Relaxed structures: amorphous Al71Si16Ba8Sr5 oxide

A learned potential made each cell by melting and quenching, and DFT then relaxed it at 0 K.

A cell of the glass, with its volume free (Al28Ba3O59Si6Sr2), relaxed in r2SCAN+rVV10:
98
Lattice="10.6599 0 0 0 10.6599 0 0 0 10.6599" pbc="T T T"
O 9.997 10.001 0.046
O 10.21 6.621 0.157
Al 1.191 10.05 0.181
O 5.519 7.08 0.285
O 3.086 9.907 0.26
Sr 2.945 7.348 0.362
O 10.001 1.843 0.629
O 8.164 8.167 0.624
O 4.759 1.068 0.82
Si 5.736 5.584 0.882
O 5.943 9.568 1.005
O 4.154 5.275 1.246
O 1.575 5.432 1.294
Ba 7.979 3.249 1.563
Si 0.076 6.154 1.597
Al 4.258 10.004 1.623
O 8.312 0.179 1.672
Al 7.564 9.268 1.883
Al 10.05 0.638 2.009
O 2.894 3.11 2.026
Si 2.846 4.71 2.027
O 0.979 10.426 2.003
O 6.659 5.596 2.227
Al 4.233 2.029 2.283
O 9.904 5.032 2.441
O 0.34 7.526 2.485
O 3.403 8.763 2.532
O 3.733 0.483 2.966
O 5.576 2.692 3.211
Al 2.238 10.158 3.297
O 9.761 1.413 3.529
O 2.907 5.4 3.504
O 7.32 8.914 3.586
Al 7.19 5.328 3.849
O 8.536 6.374 4.201
Al 0.511 7.841 4.196
Al 9.895 4.937 4.275
O 0.617 3.631 4.438
Ba 4.355 7.493 4.493
O 8.202 3.963 4.555
O 1.891 8.88 4.637
O 1.61 0.654 4.65
Al 0.326 1.877 4.678
Al 5.088 3.599 4.664
O 5.699 5.208 4.696
O 0.563 6.164 4.745
Al 2.098 4.535 4.8
Al 8.227 7.968 4.754
Ba 7.081 0.843 4.864
O 3.339 3.268 4.885
O 9.824 8.604 5.175
Al 2.13 10.154 6.016
O 3.765 0.373 6.066
O 5.405 2.601 6.11
Al 3.684 2.104 6.16
O 10.42 1.775 6.309
O 7.388 7.682 6.281
Al 8.302 4.091 6.401
O 9.844 4.872 6.38
O 2.261 5.402 6.394
Al 0.542 5.928 6.538
O 4.983 6.569 6.941
O 6.171 9.884 6.898
Al 10.113 8.976 6.987
O 8.75 10.456 6.955
O 8.07 2.454 7.076
O 0.527 7.48 7.23
O 3.189 9.012 7.189
Si 9.277 1.342 7.297
O 7.193 5.145 7.303
Si 6.561 6.645 7.281
O 0.902 9.918 7.265
O 2.6 2.373 7.447
Al 4.553 10.119 7.401
Al 3.49 5.955 7.613
Al 7.526 9.213 7.851
Al 1.792 8.367 8.176
O 3.78 4.492 8.431
O 9.155 8.505 8.445
O 6.709 7.6 8.614
Sr 5.965 3.218 8.655
O 2.757 6.998 8.724
Si 2.718 3.306 8.766
O 9.671 1.382 8.882
O 4.712 0.232 9.018
O 1.196 3.552 9.307
O 7.233 9.888 9.539
Al 0.365 2.122 9.846
O 3.655 2.557 9.841
O 1.052 8.601 9.812
O 1.595 0.896 9.979
Al 3.393 0.867 10.117
O 7.245 1.616 10.249
Al 9.808 8.238 10.157
Al 6.029 0.347 10.323
Al 6.704 8.192 10.299
Al 8.734 0.593 10.37
O 6.387 4.508 10.577

A cell of the glass, with its volume free (Al28Ba3O61Si7Sr2), relaxed in r2SCAN+rVV10:
101
Lattice="10.9296 0 0 0 10.9296 0 0 0 10.9296" pbc="T T T"
O 6.285 8.566 0.012
O 10.056 7.897 0.144
O 10.394 10.326 0.109
O 2.596 5.521 0.175
Al 2.238 2.162 0.379
O 10.228 4.877 0.476
O 6.034 4.978 0.549
Si 5.462 1.31 0.551
O 3.924 1.794 0.706
O 2.598 9.542 0.732
Al 1.155 10.502 0.74
Sr 4.618 6.974 0.772
Al 10.331 6.458 1.086
O 6.562 2.333 1.185
Al 9.704 9.175 1.329
O 5.643 10.89 1.418
Al 6.58 9.408 1.499
O 1.265 1.129 1.685
O 1.67 3.628 1.738
Si 2.15 5.202 1.674
Al 6.536 3.94 1.834
O 8.224 9.868 1.797
Ba 9.066 1.618 1.986
O 0.908 6.218 2.159
O 9.098 6.715 2.288
O 8.159 4.18 2.439
O 0.196 9.446 2.359
O 3.369 5.655 2.673
O 5.663 8.471 2.693
Ba 3.577 10.556 2.867
Al 1.418 2.316 2.99
Si 8.814 5.433 3.258
O 3.068 2.19 3.372
O 5.693 3.983 3.404
O 10.202 4.968 3.926
Al 0.491 6.175 3.97
Si 0.108 9.241 3.988
Al 4.241 3.187 4.055
O 0.252 2.071 4.207
O 7.797 5.911 4.43
Al 3.558 6.152 4.417
O 10.811 7.712 4.426
Al 5.463 8.107 4.385
O 9.628 9.895 4.408
O 7.707 1.304 4.499
O 3.624 8.089 4.535
O 1.437 9.847 4.664
Al 6.371 4.973 4.789
O 5.325 6.382 4.787
O 4.899 1.891 5.037
O 1.867 5.849 4.982
Al 8.842 0.223 5.166
O 3.773 4.444 5.17
O 6.395 9.084 5.465
Al 6.549 1.999 5.579
Al 2.708 9.135 5.658
Al 0.468 2.208 5.999
O 6.77 3.708 5.995
O 2.331 2.394 6.111
Al 2.198 4.366 6.055
O 3.668 10.512 6.144
O 9.994 1.07 6.248
Al 3.768 1.296 6.28
O 0.403 3.998 6.251
Sr 8.697 7.597 6.31
O 8.134 10.568 6.766
Al 6.327 10.111 6.877
O 6.011 0.998 7.031
O 8.761 5.138 7.101
O 2.304 8.257 7.059
O 0.005 6.785 7.154
Al 10.47 5.097 7.307
Si 9.013 0.812 7.561
Al 7.694 3.871 7.631
O 8.264 2.197 7.777
O 2.522 4.462 7.806
O 0.753 1.893 7.936
O 3.833 1.788 8.045
Si 1.123 7.652 7.983
Al 2.313 2.716 8.212
O 5.842 9.241 8.264
Al 5.554 1.983 8.514
O 6.136 3.662 8.628
O 0.453 8.959 8.667
O 9.742 0.162 8.819
O 8.495 8.535 8.852
O 0.012 4.643 8.977
O 1.826 6.757 9.104
O 6.391 6.501 9.154
Ba 3.446 9.864 9.222
Al 6.826 8.194 9.315
Al 0.088 1.256 9.447
Al 1.911 5.042 9.461
O 8.332 4.323 9.595
Al 9.937 9.181 9.596
Al 6.647 4.954 9.842
O 5.781 1.032 9.919
O 2.148 3.257 9.922
Si 9.866 4.058 10.093
O 1.573 0.735 10.244
O 10.135 2.475 10.378

A cell of the glass, with its volume free (Al28Ba3O59Si6Sr2), relaxed in r2SCAN+rVV10:
98
Lattice="10.8136 0 0 0 10.8136 0 0 0 10.8136" pbc="T T T"
O 8.2 7.753 0.067
O 3.504 5.227 0.293
O 2.299 10.024 0.441
O 0.982 4.506 0.461
Si 2.035 5.717 0.705
Al 5.092 5.716 0.742
O 5.94 2.059 0.941
O 5.365 7.49 0.86
Si 6.632 0.557 1.04
O 5.821 10.128 1.661
Ba 10.223 2.424 1.852
O 7.847 0.842 2.093
O 5.476 4.756 2.093
Al 2.727 10.369 2.091
O 3.45 1.134 2.207
Al 6.269 3.214 2.249
O 1.853 6.158 2.252
Ba 9.862 8.3 2.27
Al 5.253 8.603 2.26
O 7.927 3.785 2.384
O 3.64 9.023 2.726
O 10.087 4.989 2.787
O 8.061 6.558 3.111
O 10.017 10.696 3.115
Si 8.533 5.021 3.258
Si 3.857 2.106 3.447
O 2.909 3.423 3.401
Al 0.718 5.614 3.489
Al 8.364 0.166 3.639
O 5.425 2.45 3.585
O 1.77 10.183 3.624
O 5.641 7.697 3.701
O 7.914 9.337 4.033
O 0.615 1.917 4.084
Sr 4.166 5.419 4.053
Al 7.289 7.711 4.24
Al 0.384 0.222 4.345
O 0.343 7.163 4.282
Al 3.067 9.142 4.44
Al 1.831 2.913 4.847
O 1.142 4.603 4.809
O 8.275 4.569 4.825
O 2.955 7.346 4.809
O 8.574 1.39 5.025
O 3.298 1.63 4.955
Si 1.442 7.428 5.435
O 4.21 9.9 5.548
O 7.358 7.012 5.815
O 1.609 8.977 5.86
Al 8.857 3.181 5.969
O 10.563 10.604 6.029
Al 7.149 5.289 6.206
Al 3.853 0.62 6.302
O 5.352 5.498 6.33
O 3.003 4.454 6.429
Al 9.032 0.537 6.546
O 7.118 3.307 6.486
O 1.184 2.764 6.579
O 9.984 4.496 6.735
Al 1.086 4.625 6.654
O 1.153 6.537 6.726
Sr 5.23 8 6.723
O 2.397 0.397 7.275
Al 1.154 9.884 7.281
O 7.416 0.312 7.417
O 9.34 2.044 7.447
Si 4.125 5.082 7.372
O 4.935 1.335 7.467
Al 6.536 1.967 7.466
Al 1.218 1.617 7.867
O 7.69 5.362 7.967
O 3.576 6.485 8.05
Al 9.462 5.316 8.204
Al 1.798 6.745 8.449
O 0.33 0.158 8.463
O 4.867 4.119 8.475
O 1.273 5.004 8.495
O 1.644 8.609 8.528
O 10.084 6.817 8.783
O 6.282 8.544 8.93
O 8.888 9.575 8.866
Al 7.187 10.05 8.874
O 7.128 2.786 9.048
Al 6.52 4.484 8.968
Al 8.88 2.463 9.137
O 1.471 2.394 9.405
O 9.723 3.983 9.445
Al 0.698 3.913 9.688
Al 9.395 8.073 9.688
Al 10.047 10.626 9.729
Ba 3.964 1.85 10.048
O 6.286 5.685 10.228
O 6.847 0.182 10.278
O 9.469 1.317 10.304
Al 6.573 7.497 10.336
Al 1.561 8.799 10.301
O 1.734 7.012 10.475
O 10.627 9.134 10.581

A cell of the glass, with its volume free (Al28Ba4O60Si6Sr2), relaxed in r2SCAN+rVV10:
100
Lattice="10.854 0 0 0 10.854 0 0 0 10.854" pbc="T T T"
Al 2.201 7.065 0.117
O 4.734 3.564 0.187
Ba 2.617 1.838 0.285
Al 0.544 5.101 0.518
Al 6.607 0.632 0.556
O 0.475 3.409 0.565
Al 4.928 9.547 0.662
O 9.745 5.744 0.921
O 6.986 2.182 1.23
O 1.999 5.851 1.39
O 8.326 7.995 1.424
O 6.405 10.004 1.618
Al 5.546 3.003 1.691
Ba 6.035 6.784 1.764
Si 9.571 7.056 1.899
O 0.023 7.985 1.947
O 4.03 8.658 1.923
Al 7.976 9.551 2.224
O 4.275 2.085 2.454
O 9.111 10.809 2.647
O 6.174 4.36 2.672
Sr 8.958 3.933 2.884
Al 2.112 5.588 3.152
O 9.232 6.389 3.339
Al 3.203 8.659 3.422
O 0.871 4.427 3.521
Al 0.648 8.513 3.454
O 1.847 9.876 3.559
O 2.029 7.331 3.672
O 3.612 5.028 3.783
O 7.428 9.008 3.848
Si 9.089 0.965 3.899
O 10.358 1.965 3.903
O 7.807 1.959 3.994
Al 4.045 1.579 4.117
Al 5.223 4.5 4.123
O 2.195 1.663 4.183
O 5.605 0.482 4.379
Al 0.921 2.905 4.383
Al 5.974 9.648 4.647
O 10.289 8.498 4.694
O 4.395 8.711 4.776
O 5.052 2.897 4.964
Al 1.85 0.035 5.112
Al 9.542 6.312 5.113
Al 6.531 1.818 5.196
O 9.072 4.61 5.175
O 9.001 0.049 5.274
O 5.712 5.604 5.344
Al 8.534 8.959 5.423
O 3.518 0.427 5.694
O 8.128 7.216 5.835
O 1.884 9.186 6.003
O 1.102 3.318 6.088
O 6.852 9.501 6.174
O 10.795 6.58 6.347
Sr 3.412 4.65 6.377
Al 3.466 8.463 6.368
O 0.689 0.549 6.464
O 7.412 2.693 6.53
Al 6.732 6.319 6.514
Al 0.359 8.276 6.48
Al 8.542 4.056 6.701
Al 9.856 0.057 6.818
O 3.05 6.939 7.03
O 9.722 9.165 6.961
O 5.618 1.161 7.146
Si 4.199 0.393 7.174
O 7.526 5.182 7.543
O 4.481 9.62 7.457
Si 0.633 3.714 7.591
O 5.76 7.305 7.714
Al 6.241 9.03 7.731
Al 6.21 2.689 7.817
O 9.897 3.977 7.816
Al 1.444 0.963 8.045
O 1.647 4.888 7.995
O 3.178 1.072 8.174
O 9.233 0.607 8.302
O 4.868 3.826 8.259
O 1.021 8.161 8.3
Al 1.947 6.549 8.429
O 0.905 2.482 8.62
O 7.529 9.054 8.821
Ba 9.194 6.797 8.857
O 1.098 10.718 9.309
O 6.839 3.027 9.423
Al 5.046 6.958 9.353
Al 8.736 10.135 9.398
O 3.331 6.635 9.646
Si 0.785 9.178 9.635
Si 5.581 4.059 9.752
O 10.059 9.078 9.949
O 5.977 5.612 10.035
O 0.869 6.247 10.029
Ba 9.33 2.425 10.161
O 5.32 8.247 10.449
O 8.124 0.185 10.719
O 4.937 0.305 10.813
O 1.842 8.743 10.782

A cell of the glass, with its volume free (Al28Ba3O59Si6Sr2), relaxed in r2SCAN+rVV10:
98
Lattice="10.6157 0 0 0 10.6157 0 0 0 10.6157" pbc="T T T"
O 1.339 8.686 0.198
O 8.218 5.781 0.253
Al 1.293 4.631 0.423
O 0.398 6.107 0.567
Ba 4.449 6.672 0.652
Si 9.977 2.306 0.88
O 2.928 4.669 0.987
Sr 7.949 9.615 0.964
O 3.521 1.823 1.085
O 8.582 3.119 1.162
O 9.997 0.756 1.335
O 0.571 3.281 1.503
Al 3.841 3.411 1.695
Al 6.853 2.392 1.78
Si 1.626 8.776 1.794
O 5.561 3.799 1.906
O 2.735 9.93 1.949
O 7.252 0.746 2.213
Sr 9.259 6.48 2.353
O 2.285 7.365 2.366
Al 3.019 0.969 2.568
O 0.248 9.101 2.588
Al 10.595 0.201 2.911
O 5.839 6.292 2.889
O 7.483 8.282 2.868
O 1.351 1.299 3.172
O 3.158 2.999 3.342
Al 1.24 3.178 3.326
O 1.315 4.998 3.324
Al 6.278 4.619 3.391
O 8.033 4.685 3.404
O 4.48 0.809 3.503
Si 2.09 6.329 3.631
O 6.582 2.52 3.697
Si 6.382 7.55 3.79
O 9.342 0.627 3.984
Al 7.58 1 4.017
O 5.038 8.498 4.234
Al 4.808 2.489 4.296
O 3.546 6.243 4.361
O 10.401 3.109 4.485
O 5.106 4.245 4.695
Al 9.14 4.388 4.709
O 9.833 5.993 4.81
O 1.442 7.326 4.806
Al 4.877 10.323 4.802
O 6.601 10.524 5.063
O 6.907 6.894 5.18
Al 3.526 7.957 5.152
O 3.282 9.72 5.407
Al 10.028 1.57 5.456
O 8.219 1.615 5.803
O 4.581 1.675 5.845
Al 4.211 5.299 5.845
Si 0.288 6.621 5.846
O 0.61 0.392 5.9
O 8.098 4.306 6.174
Al 7.168 5.8 6.483
Al 2.163 10.575 6.502
O 0.93 5.44 6.721
O 3.611 7.089 6.678
O 10.283 7.829 6.664
Al 7.185 0.115 6.755
O 3.195 4.158 6.82
O 5.597 5.255 7.019
Al 3.714 2.475 7.125
O 10.039 2.481 7.202
Al 8.221 2.816 7.197
O 5.813 9.689 7.441
O 8.436 9.696 7.402
O 2.533 1.322 7.591
Al 8.968 8.084 7.717
O 7.873 6.704 7.827
O 2.043 9.379 7.775
O 7.163 1.54 7.96
Al 2.095 5.245 8.07
Al 2.922 7.917 8.104
Ba 10.44 0.017 8.471
Al 4.989 4.616 8.546
O 4.788 2.798 8.552
Al 10.304 3.384 8.675
O 8.57 3.809 8.807
O 1.632 6.918 8.756
O 3.603 5.486 9.022
Si 5.626 9.236 8.967
O 1.108 4.247 9.246
O 4.171 8.525 9.224
Al 6.014 1.69 9.258
O 9.567 8.084 9.417
Al 7.424 6.588 9.543
O 6.273 5.156 9.614
O 5.643 0.041 9.833
O 6.646 8.196 9.778
Ba 2.901 0.242 9.937
O 10.336 2.157 9.93
Al 0.471 7.365 9.977
Al 7.678 4.115 10.357
O 6.625 2.59 10.58

A cell of the glass, with its volume free (Al28Ba3O61Si7Sr2), relaxed in r2SCAN+rVV10:
101
Lattice="11.0203 0 0 0 11.0203 0 0 0 11.0203" pbc="T T T"
O 10.178 1.224 0.127
O 7.105 7.726 0.053
O 4.099 0.794 0.19
O 10.652 9.547 0.236
O 1.503 7.305 0.347
O 2.694 4.842 0.432
O 8.429 3.791 0.62
O 6.238 5.174 0.621
O 6.115 2.431 0.746
Al 1.731 3.338 0.725
Ba 9.933 6.024 0.733
O 0.094 3.703 0.837
O 4.119 7.008 0.8
Al 1.114 8.934 0.839
O 2.43 10.099 0.79
O 7.936 10.187 0.799
Al 6.959 0.719 0.915
Al 5.823 6.82 0.986
Al 9.615 10.802 0.955
Al 9.691 2.626 1.127
Si 2.668 6.414 1.064
Si 6.902 3.826 1.202
Al 3.034 0.561 1.538
Al 7.604 8.612 1.528
O 8.336 1.415 1.829
O 2.515 2.231 1.974
O 5.932 10.977 2.187
O 9.097 8.038 2.257
O 6.415 7.652 2.431
O 2.192 6.258 2.592
O 1.019 8.905 2.636
O 9.948 10.684 2.707
O 6.842 3.924 2.823
O 10.069 2.637 3.003
Al 10.287 8.987 3.055
O 3.465 10.854 3.12
O 9.484 5.263 3.377
Si 5.072 0.264 3.469
Al 9.168 1.131 3.45
Al 3.217 2.62 3.634
O 4.942 1.93 3.655
Al 2.308 9.449 3.733
Si 10.239 3.987 3.962
O 3.573 4.318 3.968
Al 2.104 5.381 4.045
Al 6.537 2.849 4.129
O 0.822 4.256 4.122
Sr 7.527 6.473 4.246
O 3.463 8.345 4.374
O 7.751 1.65 4.532
O 10.258 8.778 4.751
O 5.433 10.696 4.902
O 2.468 1.97 5.02
O 1.523 10.244 5.039
O 9.931 0.666 5.069
O 9.624 3.473 5.429
Al 4.607 4.58 5.439
O 4.958 6.314 5.404
O 6.2 3.887 5.484
O 7.654 8.995 5.5
Al 10.903 10.303 5.498
O 2.349 6.289 5.648
Si 3.701 7.331 5.59
Al 6.684 10.277 6.037
Al 8.79 1.552 6.102
Al 9.202 8.601 6.178
Al 2.198 2.991 6.395
Ba 3.366 10.834 6.618
O 3.632 3.922 6.689
O 8.975 6.945 6.655
O 0.933 4.148 6.905
O 7.504 0.58 6.966
O 3.807 8.108 6.987
O 10.25 9.754 7.023
Al 10.278 3.587 7.082
Al 1.719 5.708 7.37
O 1.772 1.795 7.608
O 9.684 2.024 7.557
O 5.773 9.944 7.555
O 0.332 6.651 7.826
O 9.424 4.772 8.024
Si 9.783 6.364 7.953
Ba 6.656 4.802 8.24
Al 4.992 8.448 8.243
O 6.296 7.34 8.524
Al 6.979 10.868 8.568
O 2.827 5.594 8.683
O 4.101 1.335 8.785
Sr 10.424 0.017 9.013
Si 2.509 1.593 9.009
O 8.111 9.643 9
O 9.074 6.964 9.294
Al 7.67 8.017 9.432
O 1.945 0.145 9.49
O 4.176 9.179 9.551
O 4.884 3.639 9.712
Al 3.346 4.42 9.781
O 6.567 0.816 9.984
O 2.271 2.849 10.062
Al 5.151 1.948 10.22
Al 3.355 10.417 10.298
